Relaxed surfaces of B2NH3O3 (P21)

Miller indices refer to the conventional cell with roughly a = 5.0 Å, b = 8.8 Å, c = 3.7 Å, beta = 105.0°. A slab's termination, or an adsorbate's site, needn't be the most stable one. Unless it was free, the lattice is the bulk crystal's, which may come from another functional.

A (001) slab (16 B, 24 H, 8 N and 24 O atoms), relaxed in r2SCAN+rVV10:
72
Lattice="4.9499 0 0 0 9.0025 0 0 0 26.3796" pbc="T T F"
H 0.933 6.066 6.489
O 1.82 5.671 6.582
H 3.378 6.153 6.78
O 4.291 5.855 6.993
B 1.757 4.476 7.264
B 4.272 4.53 7.384
O 0.537 3.897 7.583
N 3.017 3.869 7.582
H 3.038 2.942 7.988
H 0.008 7.501 8.149
N 0.029 8.408 8.598
O 2.507 8.44 8.601
B 3.725 0.061 8.825
B 1.286 0.003 8.936
O 3.694 1.369 9.263
H 4.594 1.687 9.501
O 1.22 1.196 9.626
H 2.105 1.603 9.709
H 0.186 6.109 9.92
O 1.071 5.705 10.008
H 2.638 6.177 10.131
O 3.544 5.86 10.35
B 1.002 4.497 10.669
B 3.515 4.544 10.766
N 2.26 3.892 10.997
O 4.73 3.908 10.964
H 2.278 2.981 11.437
H 4.181 7.469 11.567
O 1.731 8.399 12.036
N 4.2 8.382 12.004
B 2.945 0.035 12.229
B 0.509 8.989 12.328
O 2.915 1.354 12.634
H 3.82 1.674 12.856
O 0.439 1.196 12.985
H 1.324 1.604 13.062
H 4.351 6.105 13.318
O 0.285 5.697 13.395
H 1.855 6.176 13.524
O 2.759 5.856 13.746
B 0.216 4.487 14.052
B 2.729 4.536 14.151
O 3.944 3.898 14.344
N 1.475 3.881 14.375
H 1.494 2.968 14.813
H 3.397 7.482 14.943
O 0.945 8.409 15.416
N 3.415 8.393 15.383
B 2.16 0.043 15.614
B 4.673 8.998 15.711
O 2.131 1.359 16.03
H 3.037 1.675 16.249
O 4.604 1.204 16.372
H 0.539 1.608 16.46
H 3.57 6.104 16.67
O 4.455 5.697 16.754
H 1.081 6.188 16.879
O 1.981 5.87 17.116
B 4.388 4.505 17.444
B 1.949 4.562 17.555
N 0.696 3.906 17.782
O 3.167 3.939 17.779
H 0.717 2.999 18.231
H 2.637 7.443 18.392
O 0.188 8.398 18.797
N 2.658 8.37 18.797
B 1.403 0.028 18.996
B 3.918 8.977 19.116
O 1.384 1.354 19.387
H 2.297 1.652 19.599
O 3.855 1.17 19.798
H 4.742 1.565 19.891

A (001) slab (16 B, 24 H, 8 N and 24 O atoms), relaxed in r2SCAN+rVV10:
72
Lattice="4.9499 0 0 0 9.0025 0 0 0 26.4732" pbc="T T F"
H 0.783 7.515 6.499
N 0.782 8.42 6.944
O 3.258 8.441 6.961
B 4.474 0.059 7.204
B 2.041 0.031 7.259
O 4.444 1.337 7.706
O 1.978 1.259 7.876
H 0.394 1.669 7.912
H 2.876 1.646 7.968
O 1.843 5.669 8.338
H 0.957 6.073 8.262
H 3.41 6.147 8.466
O 4.317 5.836 8.687
B 1.78 4.477 9.023
B 4.293 4.526 9.123
O 0.559 3.895 9.336
N 3.039 3.872 9.349
H 3.06 2.96 9.786
H 0.003 7.47 9.907
N 0.023 8.378 10.353
O 2.503 8.406 10.361
B 3.719 0.033 10.578
B 1.281 8.985 10.675
O 3.689 1.342 11.014
H 4.593 1.659 11.239
O 1.214 1.185 11.345
H 2.1 1.591 11.427
H 0.196 6.107 11.672
O 1.081 5.702 11.753
H 2.65 6.176 11.878
O 3.555 5.855 12.094
B 1.012 4.49 12.407
B 3.526 4.537 12.504
N 2.271 3.882 12.727
O 4.741 3.901 12.701
H 2.291 2.968 13.162
H 4.228 7.469 13.311
N 4.249 8.383 13.747
O 1.779 8.402 13.772
B 2.994 0.036 13.97
B 0.558 8.991 14.066
O 2.964 1.354 14.379
H 3.87 1.675 14.595
O 0.489 1.201 14.72
H 1.374 1.606 14.801
H 4.42 6.092 15.047
O 0.356 5.687 15.128
H 1.927 6.16 15.234
O 2.831 5.843 15.459
B 0.289 4.484 15.798
B 2.801 4.534 15.896
N 1.547 3.877 16.12
O 4.017 3.905 16.112
H 1.566 2.968 16.566
H 3.46 7.461 16.687
O 1.011 8.396 17.137
N 3.48 8.374 17.124
B 2.226 0.025 17.35
B 4.74 8.978 17.45
O 2.202 1.335 17.786
H 3.11 1.646 18.008
O 4.677 1.167 18.136
H 0.613 1.572 18.211
H 3.644 6.147 18.505
O 4.542 5.761 18.598
H 1.176 6.171 18.561
O 2.076 5.838 18.767
B 4.478 4.532 19.214
B 2.046 4.56 19.269
N 0.787 3.919 19.529
O 3.262 3.94 19.513
H 0.787 3.014 19.974

A (011) slab (16 B, 24 H, 8 N and 24 O atoms), relaxed in r2SCAN+rVV10 with the first 32 atoms held:
72
Lattice="4.9499 0 0 0.845 9.6104 0 0 0 25.1148" pbc="T T F"
O 2.579 6.5 10.502
N 5.049 6.496 10.465
O 1.127 3.507 10.811
H 5.192 3.916 10.887
B 3.794 7.032 10.904
B 1.058 2.142 10.993
B 1.357 6.953 10.979
N 2.316 1.461 11.082
O 4.786 1.487 11.057
B 3.571 2.153 11.102
H 2.696 3.908 11.094
H 2.334 0.452 11.165
O 3.6 3.53 11.19
O 3.765 8.129 11.741
O 1.288 7.864 12.011
H 4.669 8.352 12.061
H 2.173 8.222 12.223
H 4.186 4.611 12.892
N 4.204 5.319 13.616
O 1.734 5.322 13.653
O 0.282 2.329 13.962
H 4.347 2.739 14.038
B 0.213 0.965 14.144
B 0.512 5.776 14.13
B 2.949 5.855 14.055
N 1.471 0.283 14.233
O 3.941 0.31 14.208
H 1.851 2.73 14.245
B 2.726 0.975 14.253
O 2.755 2.353 14.341
H 2.334 8.885 14.316
O 2.92 6.952 14.892
H 0.944 7.01 6.549
N 0.943 7.71 7.275
O 3.419 7.734 7.294
O 1.947 4.686 7.645
H 1.06 5.085 7.742
B 4.636 8.241 7.718
B 1.885 3.321 7.82
B 2.201 8.155 7.803
H 3.164 1.628 7.921
N 3.145 2.639 7.879
O 0.666 2.665 7.895
B 4.4 3.328 7.931
H 3.512 5.074 7.94
O 4.421 4.705 8.03
O 4.608 9.315 8.581
O 2.131 9.04 8.855
H 5.506 9.531 8.918
H 3.014 9.394 9.079
H 5.03 5.783 9.748
O 5.391 6.686 15.162
H 3.825 7.171 15.212
H 1.323 7.043 15.385
H 3.369 3.42 16.036
O 0.918 4.131 16.791
N 3.388 4.12 16.766
O 4.418 1.147 17.191
B 2.133 4.648 17.211
H 1.054 1.549 17.339
H 3.52 1.54 17.258
B 4.648 4.556 17.298
O 1.954 1.166 17.42
N 1.511 8.707 17.432
O 3.983 8.735 17.43
B 2.766 9.402 17.425
B 5.203 9.39 17.352
H 1.528 7.701 17.54
O 2.113 5.721 18.079
O 4.584 5.408 18.377
H 3.027 5.917 18.386
H 0.52 5.739 18.614

A (021) slab (16 B, 24 H, 8 N and 24 O atoms), relaxed in r2SCAN+rVV10 with the first 22 atoms held:
72
Lattice="4.9499 0 0 1.69 11.2386 0 0 0 24.7297" pbc="T T F"
B 3.794 4.786 10.749
B 1.357 4.689 10.799
H 3.179 7.622 11.849
O 3.765 5.605 11.86
H 4.186 1.905 11.979
O 1.288 5.274 12.046
O 5.631 8.646 12.036
N 3.161 8.613 12.052
H 4.669 5.729 12.23
B 1.903 9.293 12.159
H 2.173 5.559 12.349
B 4.416 9.272 12.266
O 1.972 10.654 12.367
H 6.037 11.025 12.554
O 4.445 10.57 12.737
H 3.541 10.959 12.751
O 1.734 2.375 12.908
N 4.204 2.381 12.873
B 2.949 2.773 13.444
B 0.512 2.676 13.494
O 2.92 3.592 14.555
O 5.393 3.26 14.74
H 1.019 5.821 6.67
N 1.022 6.367 7.517
O 3.498 6.4 7.531
B 2.281 6.686 8.127
B 4.715 6.796 8.06
H 4.014 9.665 9.037
O 4.686 7.656 9.136
H 5.049 3.91 9.292
N 3.991 10.644 9.289
O 6.46 10.662 9.318
B 1.04 0.074 9.43
O 2.21 7.306 9.354
B 3.554 0.05 9.541
H 5.582 7.79 9.518
O 1.101 1.433 9.648
H 3.091 7.605 9.654
H 5.165 1.783 9.866
O 3.577 1.341 10.029
H 2.671 1.725 10.05
O 2.578 4.39 10.211
N 5.049 4.4 10.173
H 2.333 5.612 14.537
N 2.316 6.605 14.734
O 4.787 6.633 14.721
H 5.041 11.111 14.679
H 3.824 3.717 14.923
B 3.571 7.267 14.942
B 6.007 7.277 14.878
H 1.324 3.544 15.052
O 6.069 8.624 15.156
O 3.605 8.571 15.373
H 2.703 8.955 15.427
H 5.173 8.975 15.351
O 0.897 0.353 15.599
N 3.368 0.35 15.572
B 2.112 0.738 16.142
B 4.627 0.624 16.202
O 2.092 1.538 17.267
H 1.482 3.594 17.305
O 4.564 1.149 17.473
N 1.467 4.591 17.475
O 3.94 4.619 17.474
H 3.005 1.644 17.617
B 5.159 5.272 17.575
B 2.723 5.26 17.661
H 0.5 1.406 17.789
O 5.22 6.634 17.779
H 4.322 7.003 17.925
O 2.752 6.579 18.047
H 1.843 6.949 18.073

A (031) slab (20 B, 30 H, 10 N and 30 O atoms), relaxed in r2SCAN+rVV10 with the first 32 atoms held:
90
Lattice="4.9499 0 0 -2.4149 13.5235 0 0 0 25.4669" pbc="T T F"
B 2.748 9.603 10.477
B 0.311 9.562 10.578
O 2.817 10.896 10.952
H 1.771 13.413 11.069
H 1.932 11.222 11.21
O 0.34 10.74 11.298
H -0.564 11.118 11.389
O 3.765 3.539 11.689
O 1.288 3.178 11.805
N 4.204 0.178 12.039
O 1.734 0.165 12.073
H -0.281 3.587 12.076
H 3.179 5.517 12.08
H 2.173 3.396 12.159
N 3.161 6.449 12.477
O 0.681 6.484 12.467
B 0.512 0.343 12.707
B 2.949 0.448 12.677
B 1.903 7.093 12.717
B -0.534 7.052 12.818
O 1.972 8.385 13.191
H 0.926 10.903 13.308
H 1.087 8.712 13.449
O -0.505 8.229 13.537
H -1.409 8.608 13.629
O 2.92 1.029 13.929
O 0.443 0.668 14.044
H 3.824 1.077 14.315
H 2.334 3.007 14.32
O -1.526 11.178 14.312
N 0.944 11.191 14.278
H 1.328 0.886 14.398
H 0.997 4.817 6.644
H -0.041 10.535 7.496
N 1.001 5.169 7.588
O 3.478 5.199 7.608
N -0.043 11.442 7.935
O 2.429 11.461 7.955
B -0.255 5.469 8.212
B -1.304 12.074 8.204
B 2.261 5.349 8.253
B 1.214 12.029 8.298
O -1.239 13.359 8.691
H 0.097 2.37 8.845
H 0.292 0.143 8.971
O 1.233 13.206 9.017
H 2.74 0.052 9.116
O -0.284 6.075 9.449
O 2.189 5.691 9.583
N 0.099 2.679 9.804
O 2.579 2.663 9.837
H -0.922 8.052 9.795
H 3.067 5.921 9.943
H 0.611 6.122 9.852
N -0.943 8.968 10.221
O 1.526 8.992 10.232
B 3.791 2.95 10.444
B 1.359 2.844 10.475
N 2.316 3.944 14.702
O -0.164 3.974 14.694
B 2.203 11.348 14.949
B -0.312 11.459 14.918
B 1.057 4.574 14.978
B 3.571 4.555 15.035
O 1.12 5.837 15.52
H 0.046 8.351 15.555
O 3.605 5.751 15.708
H 0.226 6.146 15.78
H 2.704 6.116 15.843
O -0.336 12.042 16.168
O 2.134 11.662 16.288
O 2.537 8.642 16.547
N 0.06 8.663 16.517
H 0.576 12.093 16.534
H 1.452 0.514 16.62
H -1.931 11.841 16.659
N 1.436 1.455 16.99
O 3.909 1.482 16.993
B 0.179 2.101 17.226
B -1.197 8.904 17.164
B 1.319 8.864 17.176
B 2.693 2.072 17.307
O 0.239 3.393 17.702
H -0.658 3.724 17.921
O 2.722 3.284 17.954
H 1.814 3.642 18.056
O -1.22 9.423 18.436
O 1.261 9.27 18.488
H 2.161 9.437 18.838
H -0.305 9.516 18.783
